Relaxed point defects in In3GaSb4 (P-43m)

Each is one defect in a periodic cell, named by the atoms that it adds and removes. Nearby atoms may have rearranged, and its site needn't be the most stable one. Unless it was free, the lattice is the bulk crystal's, which may come from another functional.

One interstitial Ni atom (Ga6In18NiSb24, charge +1, atomic moments summing to 0.8 μB), relaxed in r2SCAN+rVV10:
49
Lattice="6.4177 -6.4177 6.4177 6.4177 -6.4177 -6.4177 6.4177 12.8353 0" pbc="T T T"
Sb 7.993 -4.96 -4.904
Sb 11.279 4.843 -4.865
In 6.48 -3.2 -3.214
In 9.624 0.002 -3.163
In 12.848 3.198 -3.222
In 6.47 3.275 -3.172
In 9.629 6.4 -3.211
In 9.671 -6.431 -3.1
Sb 4.913 -4.889 -1.587
Sb 4.865 1.496 -1.592
Sb 7.956 11.245 -1.557
Sb 11.329 -4.849 -1.508
Sb 14.396 -1.557 -1.522
Sb 7.963 -1.542 -1.493
Sb 11.318 1.542 -1.537
Sb 14.38 4.846 -1.535
Sb 7.996 4.887 -1.483
In 9.637 -3.21 0.027
In 16.027 -3.237 0.024
Ga 12.848 -0.013 0.016
In 9.665 3.192 0.014
In 16.048 3.18 0.002
In 3.296 3.269 0.008
Ga 6.428 6.441 0.025
Ga 12.834 6.412 -0.004
In 9.626 9.575 -0.045
Ga 12.832 -6.41 0.051
Ga 6.429 0.05 0.051
Ni 3.947 0.717 0.745
Sb 11.305 -8.002 1.543
Sb 7.971 -4.886 1.539
Sb 14.375 -4.88 1.602
Sb 4.845 -1.602 1.558
Sb 11.293 -1.552 1.571
Sb 14.387 1.53 1.556
Sb 7.997 1.552 1.582
Sb 4.91 4.902 1.597
Sb 11.308 4.862 1.554
Sb 7.993 7.956 1.56
In 9.596 -6.485 3.18
In 9.643 -0.019 3.242
In 6.446 3.211 3.225
In 12.825 3.174 3.207
In 9.634 6.386 3.212
In 6.482 -3.237 3.256
Sb 7.968 -1.541 4.921
Sb 11.285 1.539 4.898
Sb 11.288 7.951 4.864
Ga 12.809 6.355 6.388

One interstitial Ni atom (Ga12In36NiSb48), loosely relaxed in r2SCAN+rVV10:
97
Lattice="6.4177 12.8353 6.4177 6.4177 6.4177 -12.8353 -6.4177 12.8353 -6.4177" pbc="T T T"
Sb 4.87 14.369 -14.375
Sb 1.559 17.72 -14.415
Sb 4.867 27.214 -14.375
Sb 4.891 20.811 -14.349
Ga 6.416 12.81 -12.829
In 3.201 16.041 -12.843
Ga 0.004 19.236 -12.847
Ga 6.425 19.246 -12.813
In 3.205 22.46 -12.82
Ga 6.41 25.653 -12.835
Sb 4.874 11.268 -11.276
Sb 1.539 14.371 -11.29
Sb 7.954 14.378 -11.293
Sb -1.552 17.702 -11.293
Sb 4.865 17.7 -11.289
Sb 1.535 20.794 -11.297
Sb 4.863 24.126 -11.283
In 0.002 9.632 -9.62
In 6.471 9.592 -9.646
In 3.191 12.809 -9.609
In 9.619 12.844 -9.616
In 6.414 16.035 -9.623
In 0.014 16.051 -9.617
In 3.198 19.242 -9.633
In 6.412 22.45 -9.629
In 3.21 25.674 -9.624
In 6.43 28.876 -9.639
Sb 4.884 7.963 -7.982
Sb 7.97 11.285 -7.967
Sb -1.582 14.336 -8.035
Sb 4.868 14.37 -7.97
Sb 1.546 17.709 -7.95
Sb 7.966 17.705 -7.968
Sb 4.871 20.781 -7.975
Sb 1.543 24.124 -7.974
Sb 7.967 24.118 -7.979
Sb 4.885 27.219 -7.971
Sb 1.486 11.324 -7.934
In 3.195 9.633 -6.448
Ga 6.408 12.815 -6.421
Ga -0.049 12.87 -6.354
In 3.216 16.032 -6.423
In 9.621 16.034 -6.414
In -3.154 16.056 -6.415
Ga 6.422 19.246 -6.417
Ga 0.004 19.258 -6.413
In 3.211 22.447 -6.439
In 9.632 22.454 -6.424
Ga 6.422 25.656 -6.427
In 3.212 28.869 -6.429
Ni -2.391 13.565 -5.683
Sb 1.546 7.964 -4.886
Sb -1.582 11.212 -4.893
Sb 4.858 11.28 -4.876
Sb -4.848 14.322 -4.939
Sb 1.548 14.397 -4.865
Sb 7.956 14.369 -4.884
Sb -1.535 17.732 -4.858
Sb 4.87 17.702 -4.884
Sb 11.28 17.7 -4.874
Sb 1.554 20.803 -4.882
Sb 7.962 20.809 -4.878
Sb 4.87 24.111 -4.895
In 3.161 25.631 -3.267
In 3.201 6.406 -3.205
In 0.022 9.615 -3.178
In 6.413 9.618 -3.213
In -3.154 12.845 -3.185
In 3.209 12.834 -3.213
In -0.004 16.038 -3.206
In 6.414 16.031 -3.218
In 3.208 19.24 -3.22
In 9.627 19.253 -3.215
In -0.014 22.437 -3.223
Sb 4.871 7.959 -1.551
Sb 4.866 14.379 -1.554
Sb 7.965 17.701 -1.561
Sb 4.88 20.779 -1.565
Sb 1.533 24.099 -1.577
Sb 1.554 4.848 -1.536
Sb 1.552 11.304 -1.539
Sb 1.546 17.71 -1.55
In 3.205 9.611 -0.003
Ga 6.403 12.819 -0.013
In 3.213 16.041 -0.004
Ga 6.421 19.236 -0.004
In 3.18 22.412 -0.044
Ga -0.015 25.627 -0.031
Sb 4.861 11.282 1.539
Sb 1.555 14.386 1.548
Sb 7.941 14.382 1.514
Sb 4.875 17.702 1.546
Sb 1.533 20.784 1.534
In 3.209 12.828 3.206
In 6.423 16.03 3.213
In 3.211 19.249 3.201
Sb 4.87 14.372 4.863

One interstitial Fe atom (FeGa6In18Sb24, charge +2, atomic moments summing to 3.6 μB), loosely relaxed in r2SCAN+rVV10:
49
Lattice="6.4177 -6.4177 6.4177 6.4177 -6.4177 -6.4177 6.4177 12.8353 0" pbc="T T T"
Sb 7.978 -4.871 -4.848
Sb 11.272 4.866 -4.845
Fe 9.589 -3.172 -3.273
In 9.623 -6.528 -3.239
In 6.322 -3.206 -3.238
In 9.61 0.037 -3.245
In 12.821 3.192 -3.213
In 9.59 6.414 -3.219
Sb 11.227 -4.843 -1.604
Sb 7.983 -1.597 -1.568
Sb 4.86 1.53 -1.588
Sb 11.279 1.526 -1.556
Sb 17.681 1.556 -1.551
Sb 11.265 7.945 -1.559
Sb 14.381 -1.551 -1.543
Sb 7.963 4.842 -1.543
Sb 14.358 4.852 -1.546
Sb 7.955 11.278 -1.531
In 3.193 3.198 -0.071
Ga 6.475 6.467 -0.05
Ga 12.845 -6.422 -0.018
In 16.049 -3.205 -0.007
Ga 6.369 0.026 0.001
Ga 12.828 -0.001 -0.015
In 9.631 3.194 -0.008
In 16.013 3.191 0
Ga 12.815 6.405 -0.022
In 9.601 9.594 -0.012
In 9.613 -3.23 0.084
Sb 11.257 -7.944 1.506
Sb 7.935 -4.911 1.545
Sb 14.358 -4.852 1.521
Sb 4.887 -1.599 1.509
Sb 11.303 -1.547 1.537
Sb 7.984 1.507 1.525
Sb 14.355 1.541 1.546
Sb 4.866 4.84 1.545
Sb 11.292 4.853 1.532
Sb 7.968 7.946 1.578
In 9.595 -6.446 3.205
In 6.414 -3.24 3.204
In 12.828 -3.203 3.205
In 9.642 -0.023 3.203
In 6.49 3.192 3.187
In 12.823 3.205 3.213
In 9.64 6.378 3.202
Sb 7.944 -1.545 4.84
Sb 11.269 1.539 4.872
Ga 12.756 6.373 6.376

One interstitial Fe atom (FeGa6In18Sb24, charge +4), relaxed in r2SCAN+rVV10:
49
Lattice="6.4177 -6.4177 6.4177 6.4177 -6.4177 -6.4177 6.4177 12.8353 0" pbc="T T T"
Sb 8.021 -4.994 -5.009
Sb 11.226 4.818 -4.847
In 9.673 0.004 -3.235
In 12.817 3.193 -3.215
In 9.573 6.359 -3.204
In 9.627 -6.421 -3.083
In 6.387 -3.172 -3.141
Sb 8.08 -1.589 -1.581
Sb 17.583 1.584 -1.582
Sb 11.325 7.863 -1.595
Sb 11.329 -4.848 -1.542
Sb 14.357 -1.541 -1.545
Sb 11.306 1.532 -1.548
Sb 7.964 4.842 -1.465
Sb 14.34 4.846 -1.541
Sb 1.584 -1.422 -1.422
Sb 4.823 1.415 -1.425
Ga 12.811 -6.4 0.021
In 9.684 -3.22 0.023
In 15.961 -3.212 0.011
Fe 3.201 -0.001 -0.034
Ga 6.644 -0.012 -0.006
Ga 12.83 -0.004 0.008
Ga 19.023 0.009 -0.004
In 9.71 3.207 0.013
In 15.983 3.214 0.023
In 3.171 3.333 -0.043
Ga 6.413 6.413 -0.002
Ga 12.852 6.396 0.018
In 9.663 9.493 -0.036
Sb 4.805 -1.418 1.407
Sb 11.311 -8.015 1.506
Sb 7.938 -4.828 1.508
Sb 4.895 4.864 1.539
Sb 7.934 7.96 1.539
Sb 14.358 -4.916 1.584
Sb 11.278 -1.532 1.568
Sb 14.392 1.523 1.566
Sb 8.028 1.591 1.571
Sb 11.313 4.912 1.587
In 9.622 -6.426 3.099
In 12.902 -3.133 3.17
In 9.678 0.047 3.214
In 12.768 3.122 3.167
In 6.434 3.215 3.198
In 9.573 6.402 3.184
In 6.452 -3.26 3.282
Sb 7.92 -1.45 4.824
Sb 11.286 1.571 4.951

One interstitial Fe atom (FeGa6In18Sb24, atomic moments summing to 2 μB), loosely relaxed in r2SCAN+rVV10:
49
Lattice="6.4177 -6.4177 6.4177 6.4177 -6.4177 -6.4177 6.4177 12.8353 0" pbc="T T T"
Sb 7.942 -4.916 -4.896
Sb 11.264 4.895 -4.838
In 6.32 -3.3 -3.299
In 9.704 0.098 -3.297
In 12.796 3.233 -3.172
In 9.609 6.461 -3.194
In 9.548 -6.426 -3.135
In 12.839 -3.151 -3.142
Sb 8.267 -1.857 -1.861
Sb 11.31 -4.9 -1.529
Sb 14.36 -1.489 -1.482
Sb 4.854 1.57 -1.545
Sb 11.242 1.597 -1.495
Sb 17.673 1.572 -1.502
Sb 7.966 4.911 -1.536
Sb 14.314 4.888 -1.475
Sb 11.235 8.006 -1.494
Ga 6.783 -0.38 -0.424
In 9.597 -9.596 0.041
Ga 12.838 -6.426 0.037
In 16.013 -3.181 0.04
Ga 12.796 0.048 0.034
In 3.191 3.223 0.022
Ga 6.426 6.452 -0.007
Ga 12.773 6.451 0.043
In 9.707 -3.287 0.093
In 3.176 -3.147 0.073
In 9.57 3.255 0.068
Fe 5.532 0.881 0.846
Sb 4.906 4.889 1.529
Sb 11.236 -7.911 1.591
Sb 7.888 -4.821 1.579
Sb 14.324 -4.819 1.585
Sb 4.842 -1.481 1.596
Sb 11.242 -1.476 1.585
Sb 7.901 1.579 1.575
Sb 14.345 1.581 1.58
Sb 11.247 4.911 1.599
Sb 7.93 7.996 1.582
In 9.553 -6.354 3.242
In 12.783 -3.133 3.25
In 12.795 3.23 3.233
In 9.584 6.461 3.249
In 6.353 -3.153 3.264
In 9.563 0.067 3.253
Sb 7.955 -1.535 4.912
Sb 11.259 1.578 4.908
Sb 14.357 4.871 4.879
Ga 12.803 6.395 6.405

One interstitial Fe atom (FeGa6In18Sb24, charge -2, atomic moments summing to 2 μB), loosely relaxed in r2SCAN+rVV10:
49
Lattice="6.4177 -6.4177 6.4177 6.4177 -6.4177 -6.4177 6.4177 12.8353 0" pbc="T T T"
Sb 11.216 4.733 -4.937
Sb 7.926 -4.884 -4.847
In 9.526 6.368 -3.409
In 9.65 -6.489 -3.156
In 12.835 -3.2 -3.206
In 9.531 -0.004 -3.218
In 12.834 3.189 -3.233
In 6.437 3.277 -3.161
In 6.465 -3.143 -3.143
Sb 4.772 1.488 -1.788
Sb 11.245 7.859 -1.724
Sb 14.398 -1.565 -1.563
Sb 11.251 1.522 -1.591
Sb 11.269 -4.866 -1.539
Sb 14.361 4.834 -1.538
Sb 7.982 4.912 -1.53
Sb 7.844 -1.411 -1.43
Sb 2.286 -0.857 -0.867
In 16.038 -3.371 -0.127
In 15.958 3.013 -0.062
Ga 12.669 6.333 -0.058
Ga 6.301 6.428 -0.052
In 9.556 9.408 -0.112
Ga 12.782 -6.451 0.005
In 9.539 -3.212 -0.038
Ga 12.804 -0.034 -0.044
Ga 19.155 -0.032 0.021
In 3.293 3.198 -0.043
In 9.62 3.193 -0.002
Ga 6.168 0.129 0.131
Fe 3.788 0.611 0.627
Sb 11.261 -8.124 1.433
Sb 7.809 -4.893 1.423
Sb 14.31 -4.867 1.529
Sb 11.26 -1.596 1.511
Sb 7.938 1.548 1.55
Sb 7.893 7.869 1.525
Sb 4.776 -1.762 1.571
Sb 14.178 1.572 1.563
Sb 11.396 4.671 1.591
Sb 4.84 4.881 1.566
In 9.494 -6.539 2.942
In 9.642 6.282 3.059
In 9.643 0.004 3.179
In 6.469 -3.213 3.292
In 13.359 3.595 3.586
Sb 11.402 1.6 4.682
Sb 11.247 7.862 4.773
Sb 8.011 -1.538 4.912

One interstitial Fe atom (FeGa6In18Sb24, charge -4, atomic moments summing to 2.1 μB), loosely relaxed in r2SCAN+rVV10:
49
Lattice="6.4177 -6.4177 6.4177 6.4177 -6.4177 -6.4177 6.4177 12.8353 0" pbc="T T T"
Sb 8.118 -5.009 -5.061
Sb 11.254 4.797 -4.908
Sb 7.983 1.571 -4.788
In 9.908 -6.568 -3.207
In 6.775 -3.308 -3.227
In 12.792 3.166 -3.186
In 9.621 6.377 -3.236
In 9.558 -0.06 -3.098
Sb 4.92 -4.878 -1.678
Sb 14.089 -1.738 -1.702
Sb 7.993 -7.956 -1.614
Sb 4.753 1.457 -1.634
Sb 17.655 1.446 -1.519
Sb 11.295 1.501 -1.482
Sb 7.929 4.863 -1.538
Sb 11.3 -4.86 -1.37
Sb 7.736 -1.38 -1.405
Ga 6.45 -6.354 -0.076
In 15.918 -3.164 -0.101
In 9.531 -3.097 -0.072
In 3.238 3.361 -0.114
In 9.648 9.547 -0.05
Ga 12.964 -0.045 0.033
In 9.662 3.241 0.004
In 16.035 3.201 -0.01
Ga 6.43 12.758 -0.02
Ga 6.477 6.489 0.072
Ga 12.801 -6.417 0.155
Ga 6.766 0.638 0.474
Fe 4.231 0.769 0.841
Sb 5.132 -1.685 1.228
Sb 7.925 -4.81 1.501
Sb 11.228 -1.486 1.544
Sb 11.342 4.962 1.493
Sb 11.357 -8.129 1.618
Sb 14.367 1.596 1.602
Sb 4.858 5.004 1.559
Sb 8.043 7.945 1.633
In 5.577 2.378 2.389
Sb 8.425 2.423 2.354
In 9.575 -6.472 3.059
In 6.289 -3.239 3.237
In 12.724 -3.198 3.221
In 9.578 0.052 3.223
In 12.736 3.215 3.211
In 9.559 6.23 3.317
Sb 7.839 -1.482 4.843
Sb 14.382 4.817 4.819
Sb 11.299 1.526 4.948

One interstitial Fe atom (FeGa6In18Sb24, charge -3, atomic moments summing to 1.6 μB), loosely relaxed in r2SCAN+rVV10:
49
Lattice="6.4177 -6.4177 6.4177 6.4177 -6.4177 -6.4177 6.4177 12.8353 0" pbc="T T T"
Sb 8.139 -4.953 -5.089
Sb 11.27 4.811 -4.901
Sb 8.035 1.569 -4.79
In 9.636 6.39 -3.256
In 6.655 -3.361 -3.23
In 12.856 3.198 -3.208
In 9.857 -6.428 -3.078
In 9.678 0.001 -3.141
In 6.413 3.148 -3.114
Sb 14.063 -1.767 -1.759
Sb 7.97 -7.923 -1.564
Sb 4.906 -4.908 -1.623
Sb 4.659 1.59 -1.553
Sb 7.893 -1.46 -1.523
Sb 17.617 1.492 -1.523
Sb 11.357 1.561 -1.491
Sb 7.956 4.92 -1.539
Sb 11.341 -4.769 -1.282
In 15.892 -3.088 -0.086
In 9.639 9.57 -0.083
In 9.617 -9.583 0.009
Ga 6.419 -6.382 0.001
Ga 12.953 -0.073 -0.021
Ga 19.216 -0.011 -0.011
In 9.75 3.346 -0.037
In 3.195 3.52 -0.04
Ga 6.443 6.525 0.016
In 9.576 -3.064 0.068
Ga 12.815 -6.367 0.18
Ga 6.495 0.217 0.196
Fe 4.208 0.673 0.91
Sb 7.934 -4.817 1.54
Sb 4.963 -1.752 1.456
Sb 11.376 -8.081 1.63
Sb 11.349 -1.527 1.627
Sb 14.385 1.563 1.55
Sb 8.215 1.744 1.631
Sb 4.981 4.989 1.596
Sb 11.31 4.973 1.612
Sb 8.028 7.977 1.566
In 5.543 2.304 2.399
In 9.608 -6.445 3.108
In 9.693 0.046 3.244
In 12.814 3.208 3.205
In 6.378 -3.253 3.316
In 9.481 6.313 3.332
Sb 7.84 -1.387 4.839
Sb 14.381 4.868 4.847
Sb 11.271 1.628 4.93

One interstitial Fe atom (FeGa6In18Sb24, charge -1, atomic moments summing to 2.5 μB), loosely relaxed in r2SCAN+rVV10:
49
Lattice="6.4177 -6.4177 6.4177 6.4177 -6.4177 -6.4177 6.4177 12.8353 0" pbc="T T T"
Sb 7.943 -4.929 -4.885
Sb 11.27 4.896 -4.854
In 6.294 -3.322 -3.314
In 9.738 0.1 -3.319
In 12.795 3.244 -3.163
In 9.619 6.461 -3.201
In 9.54 -6.449 -3.116
In 12.849 -3.15 -3.143
Sb 8.325 -1.922 -1.994
Sb 4.873 1.551 -1.576
Sb 11.326 -4.917 -1.537
Sb 11.239 1.612 -1.484
Sb 17.67 1.58 -1.511
Sb 7.967 4.915 -1.548
Sb 11.222 8.006 -1.476
Sb 14.32 -1.471 -1.439
Sb 14.275 4.904 -1.439
Ga 6.874 -0.459 -0.43
Ga 12.846 -6.424 0.037
In 9.699 -3.289 0.039
In 16.003 -3.173 0.034
In 3.243 3.164 0.044
In 16.002 3.243 0.027
Ga 6.436 6.464 -0.015
In 3.176 -3.121 0.091
Ga 12.783 0.072 0.074
In 9.554 3.255 0.079
Ga 12.744 6.456 0.085
Fe 5.568 0.859 0.794
Sb 4.935 4.887 1.513
Sb 11.228 -7.914 1.577
Sb 7.883 -4.794 1.574
Sb 14.331 -4.816 1.591
Sb 4.83 -1.454 1.614
Sb 11.205 -1.474 1.579
Sb 7.89 1.593 1.593
Sb 14.345 1.602 1.599
Sb 11.214 4.916 1.63
Sb 7.933 8.007 1.588
In 9.55 -6.342 3.221
In 12.767 -3.121 3.236
In 12.788 3.242 3.25
In 6.349 -3.122 3.269
In 9.537 0.063 3.265
In 9.551 6.459 3.289
Sb 7.977 -1.56 4.949
Sb 11.253 1.579 4.905
Sb 14.358 4.884 4.873
Ga 12.811 6.407 6.398

One interstitial Fe atom (FeGa6In18Sb24, charge +1, atomic moments summing to 2.8 μB), loosely relaxed in r2SCAN+rVV10:
49
Lattice="6.4177 -6.4177 6.4177 6.4177 -6.4177 -6.4177 6.4177 12.8353 0" pbc="T T T"
Sb 7.912 -4.882 -4.878
Sb 11.269 4.886 -4.853
In 9.666 0.074 -3.265
In 9.561 -6.395 -3.172
In 6.327 -3.245 -3.243
In 12.808 3.232 -3.191
In 6.393 3.264 -3.15
In 9.611 6.45 -3.219
In 12.852 -3.156 -3.147
Sb 8.141 -1.72 -1.716
Sb 11.311 -4.894 -1.542
Sb 14.397 -1.504 -1.51
Sb 4.848 1.545 -1.526
Sb 11.273 1.568 -1.522
Sb 17.675 1.566 -1.529
Sb 7.971 4.914 -1.535
Sb 14.354 4.877 -1.516
Sb 11.25 7.978 -1.515
Ga 6.616 -0.248 -0.261
In 9.608 -9.609 0.023
Ga 12.841 -6.426 0.039
In 16.023 -3.198 0.031
Ga 12.822 0.022 0.015
Ga 19.215 -0.014 -0.017
In 9.613 3.247 0.004
Ga 6.423 6.445 -0.005
Ga 12.808 6.436 0.016
In 9.587 9.646 0.015
In 9.677 -3.268 0.066
In 3.168 3.232 0.051
Fe 5.329 1.113 1.102
Sb 4.894 4.88 1.547
Sb 11.244 -7.925 1.572
Sb 7.912 -4.838 1.571
Sb 14.332 -4.829 1.58
Sb 4.85 -1.523 1.558
Sb 11.276 -1.523 1.565
Sb 7.961 1.569 1.566
Sb 14.353 1.573 1.559
Sb 11.275 4.887 1.568
Sb 7.936 7.988 1.571
In 9.559 -6.395 3.232
In 9.615 0.009 3.238
In 12.803 3.215 3.224
In 9.611 6.446 3.204
In 6.387 -3.174 3.259
Sb 7.962 -1.534 4.898
Sb 11.262 1.566 4.895
Sb 14.349 4.87 4.879
